Relaxed point defects in LaTiSbO6 (P312)

Each is one defect in a periodic cell, named by the atoms that it adds and removes. Nearby atoms may have rearranged, and its site needn't be the most stable one. Unless it was free, the lattice is the bulk crystal's, which may come from another functional.

One interstitial Sb atom (La8O48Sb9Ti8, charge +5), loosely relaxed in r2SCAN:
73
Lattice="0 0 -10.3734 -5.2254 -9.0507 0 -10.4508 0 0" pbc="T T T"
La -5.244 -9.045 -10.371
La -7.355 -4.254 -10.372
La -3.09 -4.238 -10.371
O -11.261 -7.331 -9.058
O -8.932 -6.085 -9.051
O -11.17 -4.687 -9.059
O -6.178 -7.262 -8.961
O -1.054 -1.711 -8.958
O -8.455 -0.059 -8.959
O -8.528 -8.974 -8.913
O -13.955 -6.205 -8.912
O -5.545 -4.518 -8.935
O -8.852 -2.915 -8.911
O -3.754 -2.528 -8.933
O -6.373 -1.971 -8.935
Sb -13.044 -7.593 -7.906
Sb -7.796 -7.494 -7.894
Sb -10.507 -3.011 -7.9
Ti -5.152 -6.059 -7.777
Ti -7.909 -1.55 -7.785
Ti -2.613 -1.426 -7.774
Sb -5.225 -3.007 -7.67
Ti -10.447 -6.039 -7.477
O -1.719 -2.938 -6.851
O -7.058 -0.019 -6.854
O -7.145 -8.998 -6.756
O -14.666 -7.399 -6.757
O -6.906 -6.091 -6.845
O -9.53 -1.703 -6.753
O -9.402 -7.319 -6.702
O -12.081 -6.305 -6.706
O -9.867 -4.49 -6.704
O -4.579 -4.546 -6.624
O -6.878 -2.799 -6.623
O -4.215 -1.68 -6.622
La -7.777 -4.478 -5.187
La -2.671 -4.498 -5.189
La -5.238 -0.067 -5.185
La -10.442 0.001 -5.188
O -3.568 -2.814 -3.75
O -11.496 -7.304 -3.669
O -8.816 -6.293 -3.668
O -5.871 -4.56 -3.75
O -11.033 -4.479 -3.669
O -6.231 -1.695 -3.749
O -13.733 -8.998 -3.62
O -6.235 -7.409 -3.618
O -11.368 -1.689 -3.614
O -3.543 -6.097 -3.521
O -8.731 -2.93 -3.518
O -3.405 -0.021 -3.526
Ti -10.447 -6.025 -2.896
Sb -5.224 -3.023 -2.703
Ti -5.296 -6.076 -2.595
Ti -2.549 -1.554 -2.602
Ti -7.828 -1.427 -2.588
Sb -7.863 -7.598 -2.479
Sb -13.095 -7.496 -2.47
Sb -10.392 -3.003 -2.47
O -12.347 -8.977 -1.462
O -6.945 -6.223 -1.459
O -12.045 -2.903 -1.46
O -4.274 -7.293 -1.417
O -4.903 -4.537 -1.439
O -6.693 -2.544 -1.436
O -4.074 -1.992 -1.438
O -9.39 -1.701 -1.412
O -2.025 -0.064 -1.413
O -9.647 -7.323 -1.319
O -11.978 -6.082 -1.314
O -9.735 -4.685 -1.316
Sb -10.453 -6.033 0.001
La -5.21 -0.554 -0.003

One interstitial Sb atom (La8O48Sb9Ti8, charge +4, atomic moments summing to 0.9 μB), relaxed in r2SCAN:
73
Lattice="0 0 -10.3734 -5.2254 -9.0507 0 -10.4508 0 0" pbc="T T T"
La -5.249 -9.043 -10.372
La -7.378 -4.274 -10.371
La -3.062 -4.249 -10.367
O -8.525 -8.959 -8.898
O -11.278 -7.377 -8.939
O -6.166 -7.267 -8.939
O -13.941 -6.21 -8.896
O -8.879 -6.079 -8.93
O -11.201 -4.651 -8.94
O -5.564 -4.521 -8.932
O -8.864 -2.926 -8.896
O -3.739 -2.54 -8.932
O -6.365 -1.948 -8.934
O -1.052 -1.697 -8.937
O -8.47 -0.065 -8.941
Sb -13.032 -7.606 -7.877
Sb -7.794 -7.474 -7.863
Sb -10.524 -3.019 -7.87
Ti -5.138 -6.06 -7.767
Ti -7.918 -1.561 -7.782
Ti -2.616 -1.41 -7.763
Sb -5.224 -3.003 -7.68
Ti -10.449 -6.042 -7.437
O -6.85 -6.112 -6.79
O -1.726 -2.879 -6.797
O -7.109 -0.056 -6.799
O -7.142 -8.99 -6.74
O -14.661 -7.4 -6.741
O -9.533 -1.71 -6.739
O -9.386 -7.307 -6.641
O -12.078 -6.33 -6.645
O -9.89 -4.485 -6.644
O -4.544 -4.53 -6.64
O -6.883 -2.834 -6.64
O -4.243 -1.653 -6.639
La -7.803 -4.485 -5.189
La -2.648 -4.511 -5.188
La -10.436 0 -5.187
La -5.247 -0.045 -5.184
O -11.513 -7.288 -3.728
O -8.818 -6.314 -3.731
O -11.012 -4.471 -3.73
O -5.908 -4.55 -3.733
O -3.565 -2.851 -3.735
O -6.206 -1.675 -3.732
O -13.729 -8.991 -3.634
O -6.239 -7.415 -3.632
O -3.597 -6.121 -3.575
O -8.726 -2.866 -3.575
O -11.365 -1.693 -3.631
O -3.359 -0.058 -3.584
Ti -10.445 -6.024 -2.935
Sb -5.227 -3.027 -2.693
Ti -5.31 -6.079 -2.601
Ti -2.542 -1.567 -2.613
Ti -7.824 -1.414 -2.592
Sb -7.877 -7.61 -2.51
Sb -13.096 -7.478 -2.498
Sb -10.375 -3.007 -2.5
O -12.341 -8.963 -1.477
O -6.956 -6.233 -1.474
O -12.035 -2.911 -1.477
O -9.627 -7.37 -1.441
O -4.284 -7.299 -1.435
O -12.026 -6.072 -1.43
O -9.702 -4.644 -1.437
O -4.88 -4.543 -1.439
O -6.712 -2.565 -1.44
O -4.083 -1.972 -1.442
O -9.394 -1.685 -1.432
O -2.017 -0.072 -1.435
Sb -10.453 -6.033 0
La -5.204 -0.523 0

O in place of one La atom (La7O49Sb8Ti8, charge +1, atomic moments summing to 1.7 μB), loosely relaxed in r2SCAN:
72
Lattice="0 0 -10.3734 -5.2254 -9.0507 0 -10.4508 0 0" pbc="T T T"
O -10.255 -0.427 -9.428
O -6.411 -7.152 -8.993
O -5.944 -4.463 -8.998
O -11.634 -7.279 -8.868
O -9.033 -6.315 -8.935
O -3.691 -6.199 -8.893
O -3.46 -2.845 -8.947
O -6.162 -1.584 -8.86
O -11.008 -1.488 -8.897
O -9.032 -0.29 -8.943
O -3.314 -0.048 -8.884
O -11.067 -4.472 -8.832
O -8.652 -2.964 -8.755
Ti -5.403 -6.027 -7.952
Sb -5.152 -3.023 -7.939
Sb -7.926 -7.537 -7.821
Ti -2.648 -1.485 -7.785
Sb -13.182 -7.357 -7.661
Ti -10.514 -6.054 -7.694
Sb -10.278 -3.11 -7.664
Ti -7.722 -1.62 -7.673
O -12.549 -9.001 -6.845
O -7.165 -9.031 -6.759
O -4.441 -7.387 -6.756
O -4.622 -4.525 -6.794
O -11.982 -2.723 -6.808
O -9.594 -7.457 -6.727
O -6.986 -6.166 -6.722
O -4.157 -1.749 -6.723
O -12.173 -6.092 -6.607
O -9.724 -4.65 -6.602
O -6.712 -2.771 -6.647
O -9.337 -1.794 -6.551
La -7.631 -4.53 -5.126
La -2.862 -4.382 -5.138
La -5.103 -0.126 -5.114
La -0.061 -0.028 -5.125
O -8.418 -8.975 -3.768
O -13.946 -6.21 -3.765
O -8.765 -6.169 -3.767
O -11.214 -4.583 -3.767
O -5.668 -4.489 -3.77
O -11.364 -7.487 -3.728
O -6.097 -7.313 -3.703
O -3.644 -2.608 -3.738
O -6.278 -1.731 -3.722
O -1.023 -1.69 -3.669
O -8.536 -0.042 -3.666
O -8.877 -2.85 -3.58
Ti -10.425 -6.078 -2.754
Sb -13.041 -7.572 -2.643
Sb -7.746 -7.484 -2.641
Sb -10.617 -3.097 -2.628
Sb -5.192 -2.978 -2.576
Ti -5.103 -6.022 -2.517
Ti -7.78 -1.498 -2.536
Ti -2.619 -1.388 -2.448
O -9.384 -7.252 -1.552
O -6.827 -6.061 -1.615
O -7.24 -8.998 -1.506
O -14.566 -7.177 -1.483
O -11.951 -6.355 -1.528
O -9.928 -4.592 -1.544
O -4.437 -4.459 -1.518
O -6.856 -2.907 -1.524
O -1.757 -2.888 -1.503
O -9.4 -1.936 -1.548
O -4.326 -1.548 -1.507
O -7.157 -0.045 -1.496
La -12.967 -4.733 -0.062
La -7.966 -4.631 -0.085
La -10.4 -8.812 -0.044

O in place of one La atom (La7O49Sb8Ti8, charge -1), loosely relaxed in r2SCAN:
72
Lattice="0 0 -10.3734 -5.2254 -9.0507 0 -10.4508 0 0" pbc="T T T"
O -0.638 -0.073 -9.439
O -13.184 -9.016 -8.986
O -6.131 -1.84 -8.952
O -11.362 -7.057 -8.936
O -14.043 -6.278 -8.857
O -5.937 -4.777 -8.909
O -11.013 -4.296 -8.911
O -8.763 -2.682 -8.893
O -8.749 -6.177 -8.843
O -3.551 -3.016 -8.834
O -1.039 -1.326 -8.773
O -3.547 -0.079 -8.79
O -6.161 -7.977 -8.575
Sb -5.28 -3.231 -7.874
Sb -12.917 -7.503 -7.758
Ti -10.421 -5.828 -7.75
Sb -10.339 -2.825 -7.768
Ti -7.705 -1.406 -7.812
Sb -8.035 -7.641 -7.74
Ti -5.153 -6.195 -7.739
Ti -2.824 -1.57 -7.711
O -6.885 -2.931 -6.771
O -1.576 -2.712 -6.762
O -12.167 -9.004 -6.676
O -14.584 -7.455 -6.674
O -6.808 -6.463 -6.747
O -12.079 -6.021 -6.73
O -4.645 -4.711 -6.683
O -9.702 -4.358 -6.692
O -9.401 -1.443 -6.746
O -9.596 -7.219 -6.638
O -4.315 -1.973 -6.635
O -2.379 -0.091 -6.508
La -5.435 -9.011 -5.142
La -7.711 -4.561 -5.148
La -2.717 -4.421 -5.124
La -5.03 -0.118 -5.116
O -11.445 -7.459 -3.775
O -3.569 -6.178 -3.766
O -8.834 -2.958 -3.783
O -6.262 -1.707 -3.753
O -8.37 -9.023 -3.699
O -8.808 -6.242 -3.713
O -11.183 -4.6 -3.739
O -5.782 -4.488 -3.726
O -3.591 -2.685 -3.72
O -11.412 -1.706 -3.662
O -8.696 -0.052 -3.694
O -6.172 -7.285 -3.646
Sb -13.128 -7.586 -2.7
Ti -10.47 -6.14 -2.696
Sb -10.478 -3.1 -2.638
Sb -5.204 -2.949 -2.624
Ti -7.937 -1.569 -2.608
Sb -7.802 -7.521 -2.538
Ti -5.187 -5.994 -2.472
Ti -2.567 -1.439 -2.408
O -12.045 -6.36 -1.551
O -7.206 -0.054 -1.64
O -7.207 -9.039 -1.46
O -9.506 -7.399 -1.531
O -4.184 -7.179 -1.505
O -6.903 -6.082 -1.501
O -9.881 -4.655 -1.547
O -4.488 -4.439 -1.507
O -12.136 -2.941 -1.527
O -6.843 -2.843 -1.533
O -9.362 -1.979 -1.486
O -4.293 -1.58 -1.504
La -12.98 -4.735 -0.063
La -7.995 -4.367 -0.076
La -10.733 -8.976 -0.023

O in place of one La atom (La7O49Sb8Ti8, charge -3), loosely relaxed in r2SCAN:
72
Lattice="0 0 -10.3734 -5.2254 -9.0507 0 -10.4508 0 0" pbc="T T T"
La -12.9 -4.565 -10.367
O -10.982 -0.926 -9.759
O -13.531 -8.999 -8.907
O -6.309 -7.209 -8.923
O -6 -4.493 -8.914
O -3.598 -2.912 -8.884
O -6.145 -1.609 -8.886
O -11.428 -7.258 -8.843
O -8.875 -6.262 -8.845
O -3.568 -6.094 -8.835
O -10.983 -4.554 -8.823
O -8.728 -2.881 -8.791
O -11.482 -1.86 -8.824
O -3.394 -0.045 -8.797
Ti -5.308 -6.063 -7.929
Ti -7.848 -1.394 -7.889
Sb -7.848 -7.578 -7.77
Sb -13.078 -7.484 -7.759
Sb -5.263 -3.021 -7.82
Ti -2.636 -1.552 -7.798
Sb -10.357 -3.058 -7.664
Ti -10.439 -6.05 -7.647
O -9.506 -7.434 -6.654
O -4.307 -7.354 -6.742
O -4.727 -4.543 -6.681
O -12.079 -2.896 -6.685
O -6.837 -2.704 -6.674
O -9.457 -1.605 -6.692
O -1.896 -0.036 -6.727
O -12.404 -8.973 -6.627
O -6.897 -6.247 -6.644
O -12.116 -6.133 -6.647
O -9.684 -4.558 -6.588
O -4.196 -1.804 -6.64
La -5.22 -8.985 -5.183
La -2.852 -4.463 -5.172
La -7.585 -4.438 -5.174
La -5.26 -0.181 -5.174
O -8.518 -8.991 -3.76
O -8.836 -2.903 -3.752
O -11.412 -7.421 -3.733
O -6.172 -7.338 -3.667
O -14.012 -6.276 -3.746
O -8.813 -6.128 -3.746
O -5.688 -4.551 -3.71
O -11.22 -4.516 -3.74
O -3.591 -2.715 -3.694
O -6.253 -1.816 -3.708
O -8.536 -0.072 -3.651
O -0.957 -1.596 -3.648
Ti -10.486 -6.024 -2.745
Sb -13.061 -7.599 -2.612
Sb -7.851 -7.483 -2.645
Sb -10.485 -3.014 -2.64
Sb -5.18 -3.023 -2.559
Ti -5.16 -6.078 -2.458
Ti -7.881 -1.586 -2.5
Ti -2.592 -1.398 -2.483
O -6.896 -6.091 -1.572
O -1.702 -2.872 -1.56
O -7.081 -0.057 -1.56
O -7.346 -8.984 -1.504
O -14.633 -7.28 -1.488
O -9.49 -7.261 -1.55
O -12.049 -6.277 -1.534
O -9.917 -4.568 -1.536
O -4.447 -4.517 -1.474
O -6.842 -2.939 -1.487
O -9.358 -1.905 -1.485
O -4.287 -1.628 -1.478
La -10.449 -8.904 -0.007
La -8.009 -4.56 -0.019

O in place of one La atom (La7O49Sb8Ti8, charge +2, atomic moments summing to 0.8 μB), loosely relaxed in r2SCAN:
72
Lattice="0 0 -10.3734 -5.2254 -9.0507 0 -10.4508 0 0" pbc="T T T"
O -10.279 -0.538 -9.594
O -9.117 -0.317 -9.072
O -6.342 -7.235 -8.979
O -5.965 -4.485 -8.995
O -11.043 -1.512 -8.972
O -11.589 -7.244 -8.856
O -8.973 -6.297 -8.923
O -3.654 -6.174 -8.892
O -3.487 -2.853 -8.944
O -6.19 -1.599 -8.877
O -3.315 -0.055 -8.905
O -11.045 -4.467 -8.827
O -8.689 -2.918 -8.76
Ti -5.389 -6.04 -7.97
Sb -5.18 -3.032 -7.945
Sb -7.893 -7.563 -7.832
Ti -2.695 -1.5 -7.772
Ti -10.443 -6.041 -7.696
Ti -7.738 -1.603 -7.677
Sb -13.128 -7.298 -7.648
Sb -10.301 -3.098 -7.645
O -12.552 -8.981 -6.876
O -4.649 -4.519 -6.785
O -12.013 -2.732 -6.811
O -1.925 -0.013 -6.774
O -9.563 -7.464 -6.731
O -4.385 -7.348 -6.748
O -6.953 -6.198 -6.733
O -6.753 -2.764 -6.66
O -4.209 -1.728 -6.729
O -12.112 -6.072 -6.575
O -9.689 -4.622 -6.6
O -9.378 -1.727 -6.592
La -5.244 -9.014 -5.162
La -7.608 -4.522 -5.125
La -2.895 -4.478 -5.139
La -5.147 -0.098 -5.106
O -8.816 -6.167 -3.793
O -5.636 -4.483 -3.763
O -3.63 -2.623 -3.754
O -8.391 -8.985 -3.748
O -11.397 -7.481 -3.72
O -6.1 -7.317 -3.683
O -13.966 -6.254 -3.735
O -11.239 -4.549 -3.717
O -6.275 -1.724 -3.69
O -8.85 -2.904 -3.631
O -0.96 -1.596 -3.588
O -8.561 -0.068 -3.633
Ti -10.47 -6.06 -2.755
Sb -7.773 -7.429 -2.688
Sb -13.056 -7.606 -2.603
Sb -10.533 -3.069 -2.591
Sb -5.215 -2.968 -2.562
Ti -2.649 -1.488 -2.586
Ti -5.103 -6.008 -2.468
Ti -7.86 -1.541 -2.501
O -9.368 -7.337 -1.558
O -6.856 -6.035 -1.627
O -7.158 -8.964 -1.45
O -11.943 -6.386 -1.501
O -9.936 -4.624 -1.522
O -4.423 -4.432 -1.509
O -6.848 -2.896 -1.485
O -1.747 -2.869 -1.545
O -4.27 -1.528 -1.527
O -7.184 -0.069 -1.469
O -14.58 -7.17 -1.448
O -9.398 -1.945 -1.426
La -12.929 -4.698 -0.059
La -7.99 -4.567 -0.078
La -10.462 -8.827 -0.033

O in place of one La atom (La7O49Sb8Ti8, charge -2, atomic moments summing to 0.8 μB), loosely relaxed in r2SCAN:
72
Lattice="0 0 -10.3734 -5.2254 -9.0507 0 -10.4508 0 0" pbc="T T T"
O -10.886 -0.865 -9.703
O -11.467 -1.82 -8.951
O -13.574 -8.999 -8.933
O -6.29 -7.239 -8.883
O -5.966 -4.505 -8.93
O -8.741 -2.888 -8.857
O -6.13 -1.604 -8.913
O -11.424 -7.274 -8.848
O -8.887 -6.289 -8.84
O -3.577 -6.099 -8.831
O -11.034 -4.541 -8.829
O -3.57 -2.871 -8.847
O -3.325 -0.054 -8.775
Ti -7.836 -1.403 -7.953
Ti -5.298 -6.058 -7.891
Sb -13.084 -7.491 -7.781
Sb -5.267 -3.023 -7.842
Sb -7.844 -7.565 -7.731
Sb -10.336 -3.084 -7.709
Ti -2.692 -1.528 -7.672
Ti -10.448 -6.071 -7.646
O -9.47 -1.617 -6.763
O -12.444 -9 -6.66
O -4.301 -7.349 -6.734
O -4.696 -4.514 -6.685
O -12.046 -2.842 -6.741
O -6.847 -2.714 -6.716
O -1.874 -0.049 -6.705
O -9.513 -7.445 -6.639
O -12.114 -6.164 -6.643
O -6.899 -6.219 -6.633
O -9.691 -4.564 -6.609
O -4.227 -1.753 -6.634
La -15.579 -9.019 -5.155
La -2.83 -4.515 -5.152
La -7.623 -4.393 -5.159
La -5.355 -0.134 -5.129
O -8.867 -2.835 -3.754
O -8.573 -9.001 -3.744
O -11.393 -7.381 -3.717
O -14.003 -6.291 -3.731
O -8.79 -6.119 -3.738
O -5.717 -4.594 -3.715
O -11.216 -4.491 -3.733
O -3.606 -2.764 -3.694
O -6.275 -1.852 -3.724
O -1 -1.581 -3.655
O -8.459 -0.05 -3.656
O -6.157 -7.409 -3.649
Sb -7.854 -7.506 -2.652
Ti -10.457 -5.982 -2.73
Sb -13.023 -7.586 -2.578
Sb -5.213 -3.059 -2.572
Sb -10.501 -2.977 -2.637
Ti -5.16 -6.117 -2.471
Ti -7.879 -1.572 -2.468
Ti -2.638 -1.422 -2.506
O -6.876 -6.145 -1.566
O -7.419 -9.016 -1.475
O -14.608 -7.289 -1.468
O -9.472 -7.215 -1.53
O -12.027 -6.243 -1.52
O -9.882 -4.519 -1.543
O -4.483 -4.542 -1.477
O -6.885 -2.968 -1.501
O -1.703 -2.848 -1.535
O -9.414 -1.799 -1.499
O -4.319 -1.671 -1.484
O -7.036 -0.057 -1.546
La -10.352 -8.908 -0.023
La -12.965 -4.578 -0.011
La -7.971 -4.647 -0.028

O in place of one Ti atom (La8O49Sb8Ti7, charge +2, atomic moments summing to 1.7 μB), loosely relaxed in r2SCAN:
72
Lattice="0 0 -10.3734 -5.2254 -9.0507 0 -10.4508 0 0" pbc="T T T"
O -6.027 -4.409 -9.221
O -3.47 -2.888 -9.133
O -6.139 -1.485 -8.963
O -3.428 -0.155 -8.967
O -9.02 -6.379 -8.887
O -8.75 -2.658 -8.946
O -11.331 -1.576 -8.85
O -11.747 -7.053 -8.767
O -11.025 -4.446 -8.845
O -13.721 -8.891 -8.69
O -6.339 -7.367 -8.731
O -3.584 -5.617 -8.252
Sb -5.224 -3.043 -8.198
Ti -2.575 -1.664 -7.954
Sb -8.203 -7.754 -7.79
O -5.928 -6.433 -7.804
Sb -10.317 -2.938 -7.777
Ti -7.714 -1.438 -7.775
Ti -10.559 -5.922 -7.61
Sb -13.077 -7.531 -7.362
O -4.05 -4.828 -7.312
O -6.927 -6.339 -6.857
O -6.727 -2.926 -6.872
O -4.147 -2.129 -6.792
O -9.638 -4.499 -6.711
O -11.983 -2.807 -6.718
O -2.206 -0.1 -6.684
O -9.677 -7.415 -6.602
O -9.296 -1.713 -6.612
O -6.957 -0.054 -6.601
O -12.066 -6.087 -6.427
O -14.659 -7.546 -6.339
La -0.157 -0.101 -5.15
La -2.671 -4.253 -5.063
La -7.754 -4.238 -5.115
La -4.984 -0.364 -5.123
O -5.701 -4.477 -3.766
O -8.316 -8.949 -3.686
O -11.305 -7.597 -3.663
O -6.041 -7.276 -3.69
O -8.697 -6.106 -3.7
O -11.216 -4.647 -3.71
O -8.961 -2.873 -3.694
O -3.731 -2.519 -3.743
O -6.389 -1.786 -3.745
O -1.128 -1.823 -3.696
O -13.867 -6.14 -3.639
O -8.635 -0.049 -3.641
Ti -10.382 -6.153 -2.755
Sb -13.028 -7.619 -2.65
Sb -7.668 -7.441 -2.591
Ti -5.077 -5.945 -2.589
Sb -10.598 -3.111 -2.599
Ti -7.947 -1.578 -2.598
Sb -5.256 -2.942 -2.54
Ti -2.663 -1.385 -2.434
O -7.014 -8.999 -1.485
O -9.309 -7.275 -1.511
O -6.724 -6.1 -1.501
O -10.005 -4.611 -1.491
O -4.407 -4.414 -1.546
O -6.953 -2.926 -1.546
O -1.786 -2.865 -1.485
O -9.564 -1.838 -1.485
O -4.379 -1.462 -1.526
O -14.583 -7.237 -1.429
O -11.898 -6.512 -1.444
O -7.375 -0.124 -1.434
La -10.655 -8.67 -0.067
La -12.838 -4.709 -0.127
La -10.138 -0.099 -0.077
La -8.018 -4.581 -0.046

O in place of one Ti atom (La8O49Sb8Ti7, charge +4), loosely relaxed in r2SCAN:
72
Lattice="0 0 -10.3734 -5.2254 -9.0507 0 -10.4508 0 0" pbc="T T T"
O -5.968 -4.495 -9.129
O -3.465 -2.883 -9.121
O -6.128 -1.529 -8.956
O -3.401 -0.128 -8.978
O -8.948 -6.318 -8.858
O -10.996 -4.441 -8.855
O -8.73 -2.654 -8.943
O -11.32 -1.579 -8.882
O -11.732 -7.018 -8.79
O -13.693 -8.874 -8.727
O -6.251 -7.334 -8.704
O -3.541 -5.551 -8.203
Sb -5.182 -3.042 -8.143
Ti -2.548 -1.637 -7.982
Sb -8.185 -7.738 -7.796
O -5.856 -6.44 -7.785
Sb -10.312 -2.928 -7.787
Ti -7.709 -1.434 -7.781
Ti -10.543 -5.904 -7.602
Sb -13.07 -7.501 -7.409
O -4.049 -4.788 -7.25
O -6.847 -6.294 -6.891
O -6.709 -2.936 -6.863
O -4.116 -2.073 -6.779
O -9.659 -4.483 -6.693
O -11.963 -2.761 -6.717
O -2.115 -0.049 -6.72
O -9.653 -7.399 -6.609
O -9.283 -1.699 -6.628
O -7.001 -0.023 -6.6
O -14.747 -7.511 -6.469
O -12.072 -6.099 -6.425
La -7.775 -4.236 -5.09
La -2.638 -4.202 -5.063
La -5.013 -0.342 -5.113
La -0.178 -0.191 -5.116
O -8.318 -8.98 -3.702
O -11.333 -7.603 -3.672
O -6.051 -7.302 -3.688
O -8.7 -6.128 -3.69
O -11.196 -4.665 -3.709
O -5.749 -4.494 -3.737
O -8.989 -2.853 -3.705
O -3.756 -2.547 -3.729
O -1.168 -1.88 -3.711
O -6.416 -1.797 -3.742
O -13.894 -6.13 -3.649
O -8.66 -0.041 -3.649
Ti -10.391 -6.174 -2.755
Sb -13.053 -7.613 -2.655
Sb -7.684 -7.477 -2.59
Ti -5.111 -5.96 -2.596
Sb -10.605 -3.126 -2.589
Ti -7.969 -1.577 -2.603
Sb -5.285 -2.952 -2.536
Ti -2.685 -1.414 -2.428
O -7.019 -9.03 -1.501
O -9.331 -7.319 -1.52
O -11.913 -6.508 -1.459
O -6.749 -6.129 -1.487
O -10 -4.638 -1.495
O -4.444 -4.428 -1.529
O -6.972 -2.919 -1.531
O -1.8 -2.897 -1.492
O -9.574 -1.864 -1.474
O -4.399 -1.476 -1.526
O -14.595 -7.222 -1.429
O -7.409 -0.12 -1.441
La -10.673 -8.71 -0.075
La -12.85 -4.733 -0.103
La -8.055 -4.557 -0.066
La -10.139 -0.104 -0.109

O in place of one Ti atom (La8O49Sb8Ti7, charge -2), loosely relaxed in r2SCAN:
72
Lattice="0 0 -10.3734 -5.2254 -9.0507 0 -10.4508 0 0" pbc="T T T"
La -5.346 -0.164 -10.351
La -2.549 -4.312 -10.264
O -6.216 -7.939 -9.231
O -8.681 -6.24 -9.09
O -13.556 -5.935 -8.891
O -10.864 -4.539 -8.947
O -8.958 -2.552 -8.934
O -1.203 -1.915 -8.905
O -3.447 -0.153 -8.867
O -13.67 -8.903 -8.848
O -11.213 -7.44 -8.803
O -6.302 -1.772 -8.772
O -3.767 -2.917 -8.655
O -6.247 -4.436 -8.63
Sb -7.699 -7.661 -8.115
O -5.754 -5.7 -8.141
Ti -10.248 -6.036 -7.874
Sb -12.981 -7.373 -7.784
Sb -10.478 -3.004 -7.711
Ti -2.695 -1.569 -7.652
Ti -7.912 -1.354 -7.678
Sb -5.353 -2.965 -7.481
O -6.68 -6.196 -7.094
O -9.119 -7.218 -6.762
O -9.577 -4.464 -6.751
O -1.898 -0.028 -6.785
O -12.32 -8.995 -6.698
O -9.618 -1.516 -6.705
O -11.74 -6.239 -6.644
O -12.158 -2.966 -6.649
O -7.101 -2.716 -6.551
O -4.331 -1.515 -6.572
O -14.313 -7.171 -6.391
O -4.89 -4.226 -6.141
La -10.359 -8.682 -5.261
La -5.173 -8.699 -5.277
La -2.855 -4.866 -5.294
La -7.597 -4.699 -5.24
O -8.999 -6.351 -3.782
O -11.2 -4.588 -3.764
O -8.679 -2.977 -3.795
O -11.298 -1.634 -3.775
O -3.251 -0.049 -3.753
O -11.638 -7.36 -3.709
O -6.351 -7.181 -3.732
O -6.088 -1.619 -3.666
O -3.777 -6.286 -3.588
O -3.466 -2.933 -3.64
O -8.601 -0.071 -3.635
O -5.919 -4.499 -3.536
Sb -10.396 -3.091 -2.783
Ti -7.759 -1.565 -2.737
Ti -2.49 -1.517 -2.7
Sb -7.932 -7.558 -2.593
Ti -10.597 -6.1 -2.617
Sb -5.118 -2.994 -2.565
Sb -13.212 -7.577 -2.507
Ti -5.35 -6.007 -2.365
O -7.126 -9.049 -1.593
O -9.626 -7.491 -1.573
O -9.846 -4.634 -1.61
O -11.923 -2.754 -1.557
O -12.186 -6.225 -1.484
O -7.057 -6.134 -1.489
O -6.74 -2.741 -1.451
O -9.285 -2.003 -1.547
O -4.095 -1.716 -1.465
O -7.29 -0.046 -1.475
O -4.424 -7.449 -1.441
O -4.56 -4.544 -1.401
La -8.106 -4.251 -0.058
La -10.344 -0.362 -0.016

O in place of one Ti atom (La8O49Sb8Ti7, charge -4), loosely relaxed in r2SCAN:
72
Lattice="0 0 -10.3734 -5.2254 -9.0507 0 -10.4508 0 0" pbc="T T T"
La -10.186 -8.925 -10.278
La -12.892 -4.361 -10.282
La -0.264 -0.088 -10.315
La -7.831 -4.793 -10.245
O -6.412 -7.014 -9.961
O -13.726 -5.915 -8.962
O -13.891 -8.877 -8.892
O -6.215 -4.21 -8.904
O -8.821 -2.742 -8.888
O -11.509 -1.912 -8.879
O -6.2 -1.423 -8.851
O -11.381 -7.401 -8.793
O -10.915 -4.629 -8.849
O -3.66 -2.808 -8.82
O -3.068 -0.049 -8.795
O -8.764 -6.4 -8.733
O -6.051 -7.477 -8.597
Ti -7.908 -1.345 -7.932
Sb -13.177 -7.328 -7.827
Sb -5.345 -2.954 -7.789
Sb -10.404 -3.084 -7.708
Ti -10.388 -6.128 -7.648
Ti -2.602 -1.602 -7.621
Sb -7.757 -7.611 -7.526
O -12.597 -8.911 -6.719
O -9.602 -4.556 -6.665
O -12.128 -3.024 -6.672
O -6.939 -2.475 -6.653
O -9.558 -1.609 -6.719
O -4.273 -1.564 -6.71
O -9.546 -7.583 -6.621
O -11.98 -6.166 -6.633
O -1.804 -0.153 -6.578
O -14.491 -7.05 -6.431
O -4.915 -4.177 -6.368
O -7.081 -6.38 -6.261
La -15.388 -8.778 -5.27
La -3.047 -4.806 -5.319
La -7.435 -4.429 -5.286
La -5.553 -0.119 -5.239
O -8.617 -9.03 -3.761
O -11.378 -7.356 -3.667
O -8.845 -6.099 -3.749
O -5.632 -4.634 -3.656
O -11.211 -4.461 -3.695
O -8.746 -2.857 -3.679
O -3.494 -2.881 -3.654
O -6.145 -1.874 -3.677
O -0.913 -1.543 -3.726
O -8.257 -0.087 -3.688
O -6.154 -7.438 -3.636
O -14.044 -6.408 -3.622
Ti -2.587 -1.453 -2.75
Sb -7.902 -7.49 -2.722
Ti -10.474 -5.916 -2.689
Sb -10.43 -2.946 -2.663
Sb -12.967 -7.629 -2.494
Sb -5.118 -3.105 -2.511
Ti -7.747 -1.613 -2.486
Ti -5.168 -6.148 -2.433
O -6.919 -6.092 -1.702
O -7.319 -8.991 -1.563
O -14.665 -7.531 -1.459
O -9.458 -7.233 -1.515
O -12.065 -6.206 -1.486
O -9.853 -4.458 -1.513
O -6.813 -2.961 -1.477
O -1.562 -2.637 -1.516
O -4.192 -1.711 -1.48
O -9.411 -1.633 -1.534
O -6.99 -0.086 -1.454
O -4.448 -4.622 -1.42
